Relaxed surfaces of Co17Al15 (P4/mmm)

Miller indices refer to the conventional cell with roughly a = 11.3 Å, c = 2.8 Å. A slab's termination, or an adsorbate's site, needn't be the most stable one. Unless it was free, the lattice is the bulk crystal's, which may come from another functional.

A (110) slab (60 Al and 68 Co atoms), relaxed in r2SCAN with the first 64 atoms held:
128
Lattice="2.8362 0 0 0 32.0312 0 0 0 28.0501" pbc="T T F"
Al 0 0.164 11.021
Co 1.418 2.167 11.021
Al 0 4.166 11.019
Co 1.418 6.21 11.021
Co 0 8.172 11.021
Co 1.418 10.134 11.021
Al 0 12.178 11.023
Co 1.418 14.176 11.021
Al 0 16.18 11.021
Co 1.418 18.183 11.021
Al 0 20.181 11.019
Co 1.418 22.225 11.021
Co 0 24.187 11.021
Co 1.418 26.15 11.021
Al 0 28.193 11.023
Co 1.418 30.192 11.021
Co 1.418 0.205 13.024
Al 0 2.206 13.022
Co 1.418 4.208 13.022
Al 0 6.202 13.032
Co 1.418 8.212 12.983
Al 0 10.226 13.034
Co 1.418 12.225 13.026
Al 0 14.224 13.017
Co 1.418 16.221 13.024
Al 0 18.222 13.022
Co 1.418 20.224 13.022
Al 0 22.218 13.032
Co 1.418 24.228 12.983
Al 0 26.242 13.034
Co 1.418 28.24 13.026
Al 0 30.239 13.017
Al 0 0.244 15.022
Co 1.418 2.247 15.023
Al 0 4.25 15.024
Co 1.418 6.253 15.025
Al 0 8.256 15.026
Co 1.418 10.259 15.032
Al 0 12.258 15.024
Co 1.418 14.256 15.016
Al 0 16.26 15.022
Co 1.418 18.263 15.023
Al 0 20.265 15.024
Co 1.418 22.268 15.025
Al 0 24.271 15.026
Co 1.418 26.275 15.032
Al 0 28.273 15.024
Co 1.418 30.271 15.016
Al 0 2.298 17.017
Co 1.418 4.292 17.026
Al 0 6.293 17.026
Co 1.418 8.294 17.024
Al 0 10.292 17.031
Co 1.418 12.291 17.022
Al 0 14.289 17.014
Al 0 18.313 17.017
Co 1.418 20.307 17.026
Al 0 22.309 17.026
Co 1.418 24.31 17.024
Al 0 26.307 17.031
Co 1.418 28.306 17.022
Al 0 30.304 17.014
Co 1.418 0.288 17.065
Co 1.418 16.303 17.065
Al 0 4.166 6.946
Al 0 8.152 6.948
Al 0 12.143 6.949
Al 0 20.181 6.946
Al 0 24.167 6.948
Al 0 28.159 6.949
Al 0 0.147 6.965
Co 1.418 2.151 7.038
Co 1.418 14.155 7.037
Al 0 16.162 6.965
Co 1.418 18.167 7.038
Co 1.418 30.17 7.037
Co 1.418 6.152 7.079
Co 1.418 10.152 7.084
Co 1.418 22.168 7.079
Co 1.418 26.167 7.084
Co 1.418 0.151 9.044
Al 0 2.151 9.001
Co 1.418 4.144 9.037
Al 0 6.136 9.004
Al 0 10.183 9.009
Co 1.418 12.174 9.042
Al 0 14.17 9
Co 1.418 16.167 9.044
Al 0 18.167 9.001
Co 1.418 20.159 9.037
Al 0 22.152 9.004
Al 0 26.199 9.009
Co 1.418 28.189 9.042
Al 0 30.186 9
Co 1.418 8.159 9.078
Co 1.418 24.174 9.078
Co 0 0.304 19.035
Co 1.418 2.272 19.01
Co 1.418 6.31 19.004
Al 0 8.311 19.038
Co 1.418 10.317 19.004
Al 0 12.315 19.03
Co 1.418 14.36 19.021
Co 0 16.32 19.035
Co 1.418 18.288 19.01
Co 1.418 22.326 19.004
Al 0 24.327 19.038
Co 1.418 26.332 19.004
Al 0 28.331 19.03
Co 1.418 30.376 19.021
Al 0 4.311 19.055
Al 0 20.327 19.055
Co 1.418 0.314 20.896
Co 1.418 16.33 20.896
Co 1.418 4.324 21.027
Co 1.418 8.317 20.998
Co 1.418 12.322 20.997
Co 1.418 20.339 21.027
Co 1.418 24.333 20.998
Co 1.418 28.338 20.997
Al 0 2.325 21.079
Al 0 6.328 21.072
Al 0 10.315 21.077
Al 0 14.31 21.111
Al 0 18.341 21.079
Al 0 22.344 21.072
Al 0 26.331 21.077
Al 0 30.326 21.111

A (110) slab (60 Al and 68 Co atoms), relaxed in r2SCAN with the first 64 atoms held:
128
Lattice="2.8362 0 0 0 32.0312 0 0 0 28.0724" pbc="T T F"
Al 0 0.244 11.013
Co 1.418 2.247 11.014
Al 0 4.25 11.015
Co 1.418 6.253 11.016
Al 0 8.256 11.017
Co 1.418 10.259 11.023
Al 0 12.258 11.015
Co 1.418 14.256 11.007
Al 0 16.26 11.013
Co 1.418 18.263 11.014
Al 0 20.265 11.015
Co 1.418 22.268 11.016
Al 0 24.271 11.017
Co 1.418 26.275 11.023
Al 0 28.273 11.015
Co 1.418 30.271 11.007
Al 0 2.298 13.007
Co 1.418 4.292 13.017
Al 0 6.293 13.017
Co 1.418 8.294 13.015
Al 0 10.292 13.022
Co 1.418 12.291 13.013
Al 0 14.289 13.005
Al 0 18.313 13.007
Co 1.418 20.307 13.017
Al 0 22.309 13.017
Co 1.418 24.31 13.015
Al 0 26.307 13.022
Co 1.418 28.306 13.013
Al 0 30.304 13.005
Co 1.418 0.288 13.056
Co 1.418 16.303 13.056
Co 0 0.328 15.018
Co 1.418 2.29 15.018
Al 0 4.334 15.02
Co 1.418 6.332 15.018
Al 0 8.336 15.018
Co 1.418 10.339 15.018
Al 0 12.337 15.016
Co 1.418 14.381 15.018
Co 0 16.343 15.018
Co 1.418 18.306 15.018
Al 0 20.35 15.02
Co 1.418 22.348 15.018
Al 0 24.351 15.018
Co 1.418 26.355 15.018
Al 0 28.353 15.016
Co 1.418 30.397 15.018
Co 1.418 0.368 16.98
Al 0 2.383 17.031
Co 1.418 4.381 17.023
Al 0 6.38 17.014
Co 1.418 8.377 17.021
Al 0 10.378 17.019
Co 1.418 12.38 17.019
Al 0 14.374 17.029
Co 1.418 16.384 16.98
Al 0 18.398 17.031
Co 1.418 20.396 17.023
Al 0 22.395 17.014
Co 1.418 24.393 17.021
Al 0 26.394 17.019
Co 1.418 28.395 17.019
Al 0 30.389 17.029
Al 0 0.222 6.957
Co 1.418 2.231 7.037
Al 0 4.227 6.964
Co 1.418 6.326 6.989
Co 1.418 10.133 6.988
Al 0 12.23 6.964
Co 1.418 14.226 7.036
Al 0 16.237 6.957
Co 1.418 18.247 7.037
Al 0 20.243 6.964
Co 1.418 22.342 6.989
Co 1.418 26.149 6.988
Al 0 28.246 6.964
Co 1.418 30.241 7.036
Co 0 8.232 7.094
Co 0 24.248 7.094
Co 1.418 0.228 9.032
Al 0 2.224 8.999
Co 1.418 4.217 9.034
Al 0 6.209 9.003
Co 1.418 8.236 8.993
Al 0 10.268 9.003
Co 1.418 12.252 9.03
Al 0 14.249 8.999
Co 1.418 16.244 9.032
Al 0 18.24 8.999
Co 1.418 20.233 9.034
Al 0 22.225 9.003
Co 1.418 24.252 8.993
Al 0 26.284 9.003
Co 1.418 28.268 9.03
Al 0 30.264 8.999
Al 0 0.386 19.031
Co 1.418 2.391 19.008
Al 0 4.395 19.048
Co 1.418 6.393 18.985
Al 0 8.393 19.038
Co 1.418 10.399 18.997
Al 0 12.393 19.037
Co 1.418 14.398 19.003
Al 0 16.402 19.031
Co 1.418 18.407 19.008
Al 0 20.411 19.048
Co 1.418 22.408 18.985
Al 0 24.408 19.038
Co 1.418 26.414 18.997
Al 0 28.409 19.037
Co 1.418 30.414 19.003
Co 1.418 0.397 20.99
Co 1.418 4.408 21.01
Co 1.418 8.401 20.994
Co 1.418 12.399 21.001
Co 1.418 16.413 20.99
Co 1.418 20.424 21.01
Co 1.418 24.416 20.994
Co 1.418 28.414 21.001
Al 0 2.4 21.078
Al 0 6.408 21.06
Al 0 10.395 21.077
Al 0 14.404 21.076
Al 0 18.416 21.078
Al 0 22.424 21.06
Al 0 26.411 21.077
Al 0 30.419 21.076

A (210) slab (60 Al and 68 Co atoms, net moment 2.2 μB), relaxed in r2SCAN with the first 76 atoms held:
128
Lattice="2.8362 0 0 0 25.1669 0 0 0 34.3996" pbc="T T F"
Co 1.418 4.614 11.43
Co 1.418 10.893 11.467
Co 1.418 17.179 11.462
Co 1.418 23.477 11.467
Al 0 0.209 12.105
Al 0 6.508 12.119
Al 0 12.792 12.105
Al 0 19.076 12.09
Co 1.418 2.107 12.743
Co 1.418 8.405 12.748
Co 1.418 14.691 12.743
Co 1.418 20.97 12.78
Al 0 4.006 13.381
Al 0 10.303 13.375
Al 0 16.587 13.376
Al 0 22.891 13.373
Co 1.418 5.904 14.024
Co 1.418 12.194 14.017
Co 1.418 18.524 14.028
Co 1.418 24.778 14.016
Al 0 1.509 14.653
Al 0 7.8 14.652
Al 0 14.092 14.652
Co 0 20.384 14.652
Co 1.418 3.407 15.288
Co 1.418 9.697 15.28
Co 1.418 15.99 15.288
Co 1.418 22.244 15.277
Al 0 5.298 15.929
Al 0 11.595 15.923
Al 0 17.877 15.932
Al 0 24.181 15.929
Co 1.418 19.798 16.525
Co 1.418 0.91 16.562
Co 1.418 7.196 16.557
Co 1.418 13.494 16.562
Al 0 2.809 17.2
Al 0 9.093 17.185
Al 0 15.392 17.2
Al 0 21.691 17.214
Co 1.418 4.708 17.837
Co 1.418 17.291 17.838
Co 1.418 23.588 17.843
Co 1.418 10.986 17.875
Al 0 0.319 18.47
Al 0 6.603 18.471
Al 0 12.908 18.468
Al 0 19.189 18.476
Co 1.418 2.211 19.112
Co 1.418 8.54 19.123
Co 1.418 14.795 19.111
Co 1.418 21.087 19.119
Al 0 4.109 19.747
Co 0 10.401 19.747
Al 0 16.693 19.748
Al 0 22.984 19.747
Co 1.418 6.006 20.383
Co 1.418 12.261 20.372
Co 1.418 18.59 20.383
Co 1.418 24.881 20.375
Al 0 1.612 21.018
Al 0 7.894 21.027
Al 0 14.198 21.023
Al 0 20.482 21.024
Co 1.418 9.815 21.62
Co 1.418 3.511 21.657
Co 1.418 16.093 21.657
Co 1.418 22.38 21.652
Al 0 5.409 22.295
Al 0 11.708 22.309
Al 0 17.992 22.295
Al 0 24.277 22.28
Co 1.418 7.307 22.933
Co 1.418 13.605 22.938
Co 1.418 19.892 22.932
Co 1.418 1.003 22.969
Al 0 10.329 7.105
Al 0 16.694 7.108
Co 1.418 12.095 7.715
Co 1.418 18.453 7.739
Co 1.418 24.527 7.662
Co 1.418 5.637 7.76
Al 0 1.347 8.247
Al 0 7.621 8.236
Al 0 13.982 8.22
Al 0 20.347 8.249
Co 1.418 22.247 8.85
Co 1.418 3.343 8.881
Co 1.418 9.514 8.877
Co 1.418 15.867 8.887
Co 0 5.185 9.552
Al 0 11.483 9.568
Al 0 17.804 9.579
Al 0 24.106 9.596
Co 1.418 0.817 10.221
Co 1.418 7.06 10.191
Co 1.418 13.395 10.192
Co 1.418 19.7 10.199
Al 0 2.707 10.804
Al 0 8.985 10.825
Al 0 15.282 10.819
Al 0 21.599 10.778
Al 0 2.897 23.596
Al 0 9.214 23.588
Al 0 15.511 23.581
Al 0 21.778 23.602
Co 1.418 4.794 24.187
Co 1.418 11.109 24.219
Co 1.418 17.4 24.198
Co 1.418 23.698 24.187
Co 0 0.376 24.838
Al 0 6.69 24.82
Al 0 13.027 24.843
Al 0 19.273 24.779
Co 1.418 2.198 25.504
Co 1.418 8.635 25.514
Co 1.418 15.004 25.523
Co 1.418 21.109 25.553
Al 0 23.061 26.136
Al 0 4.154 26.16
Al 0 10.521 26.191
Al 0 16.914 26.188
Co 1.418 25.056 26.617
Co 1.418 6.04 26.654
Co 1.418 12.409 26.692
Co 1.418 18.985 26.747
Al 0 7.805 27.284
Al 0 14.182 27.291
